Relaxed surfaces of Pt4ZnSi3Al4 (R3m)

Miller indices refer to the conventional cell with roughly a = 4.1 Å, c = 40.8 Å. A slab's termination, or an adsorbate's site, needn't be the most stable one. Unless it was free, the lattice is the bulk crystal's, which may come from another functional.

A (0001) slab (4 Al, 4 Pt, 3 Si and 1 Zn atoms), relaxed in r2SCAN with the first 6 atoms held:
12
Lattice="4.1384 0 0 -2.0692 3.584 0 0 0 25.8623" pbc="T T F"
Si 0 0 6.079
Pt 0 2.389 6.613
Al 2.069 1.195 7.519
Al 0 2.389 9.199
Pt 2.069 1.195 10.056
Al 0 0 10.941
Al 2.069 1.195 12.607
Pt 0 0 13.581
Si 0 2.389 14.11
Si 0 0 16.119
Pt 0 2.389 16.517
Zn 2.069 1.195 17.296

A (0001) slab (4 Al, 4 Pt, 3 Si and 1 Zn atoms), relaxed in r2SCAN with the first 6 atoms held:
12
Lattice="4.1384 0 0 -2.0692 3.584 0 0 0 25.8623" pbc="T T F"
Zn 2.069 1.195 6.002
Pt 0 2.389 6.793
Si 0 0 7.234
Si 0 2.389 9.169
Pt 0 0 9.816
Al 2.069 1.195 10.751
Al 0 0 12.42
Pt 2.069 1.195 13.299
Al 0 2.389 14.216
Al 2.069 1.195 15.858
Pt 0 2.389 16.773
Si 0 0 17.318

A (0001) slab with H added as an adsorbate (12 Al, 1 H, 12 Pt, 9 Si and 3 Zn atoms), relaxed in r2SCAN with the first 18 atoms held:
37
Lattice="0 7.1679 0 -6.2076 3.584 0 0 0 25.8623" pbc="T T F"
Zn -2.069 1.195 6.002
Zn -4.138 4.779 6.002
Zn 0 4.779 6.002
Pt -4.138 2.389 6.793
Pt 0 2.389 6.793
Pt -2.069 5.973 6.793
Si 0 0 7.234
Si -2.069 3.584 7.234
Si -4.138 7.168 7.234
Si -4.138 2.389 9.169
Si 0 2.389 9.169
Si -2.069 5.973 9.169
Pt 0 0 9.816
Pt -2.069 3.584 9.816
Pt -4.138 7.168 9.816
Al -2.069 1.195 10.751
Al -4.138 4.779 10.751
Al 0 4.779 10.751
Al 0 0 12.404
Al -2.069 3.584 12.404
Al -4.138 7.168 12.385
Pt -4.139 4.796 13.301
Pt -6.193 8.354 13.301
Pt -2.085 8.354 13.302
Al -4.139 2.408 14.199
Al -0.015 2.38 14.198
Al -2.054 5.964 14.199
Al -4.138 4.81 15.866
Al -6.18 8.347 15.866
Al -2.097 8.346 15.868
Pt -4.139 2.417 16.716
Pt -0.023 2.376 16.714
Pt -2.046 5.958 16.716
Si 0 0.001 17.225
Si -2.069 3.583 17.225
Si -4.138 7.168 17.345
H -4.135 7.17 18.838

A (0001) slab with CO added as an adsorbate (12 Al, 1 C, 1 O, 12 Pt, 9 Si and 3 Zn atoms), relaxed in r2SCAN with the first 18 atoms held:
38
Lattice="0 7.1679 0 -6.2076 3.584 0 0 0 25.8623" pbc="T T F"
Zn -2.069 1.195 6.002
Zn -4.138 4.779 6.002
Zn 0 4.779 6.002
Pt -4.138 2.389 6.793
Pt 0 2.389 6.793
Pt -2.069 5.973 6.793
Si 0 0 7.234
Si -2.069 3.584 7.234
Si -4.138 7.168 7.234
Si -4.138 2.389 9.169
Si 0 2.389 9.169
Si -2.069 5.973 9.169
Pt 0 0 9.816
Pt -2.069 3.584 9.816
Pt -4.138 7.168 9.816
Al -2.069 1.195 10.751
Al -4.138 4.779 10.751
Al 0 4.779 10.751
Al 0 0 12.391
Al -2.069 3.584 12.41
Al -4.138 7.168 12.41
Pt -2.054 1.186 13.297
Pt -4.152 4.77 13.297
Pt 0.001 4.795 13.297
Al -4.128 2.383 14.206
Al -6.207 5.984 14.207
Al -2.078 5.967 14.207
Al -2.08 1.201 15.858
Al -4.126 4.785 15.858
Al 0 4.764 15.858
Pt -4.129 2.384 16.74
Pt -6.207 5.983 16.741
Pt -2.078 5.967 16.741
Si -6.206 3.583 17.238
Si -2.069 3.583 17.246
Si -4.138 7.168 17.246
C -0.015 0.01 19.059
O -0.028 0.019 20.204
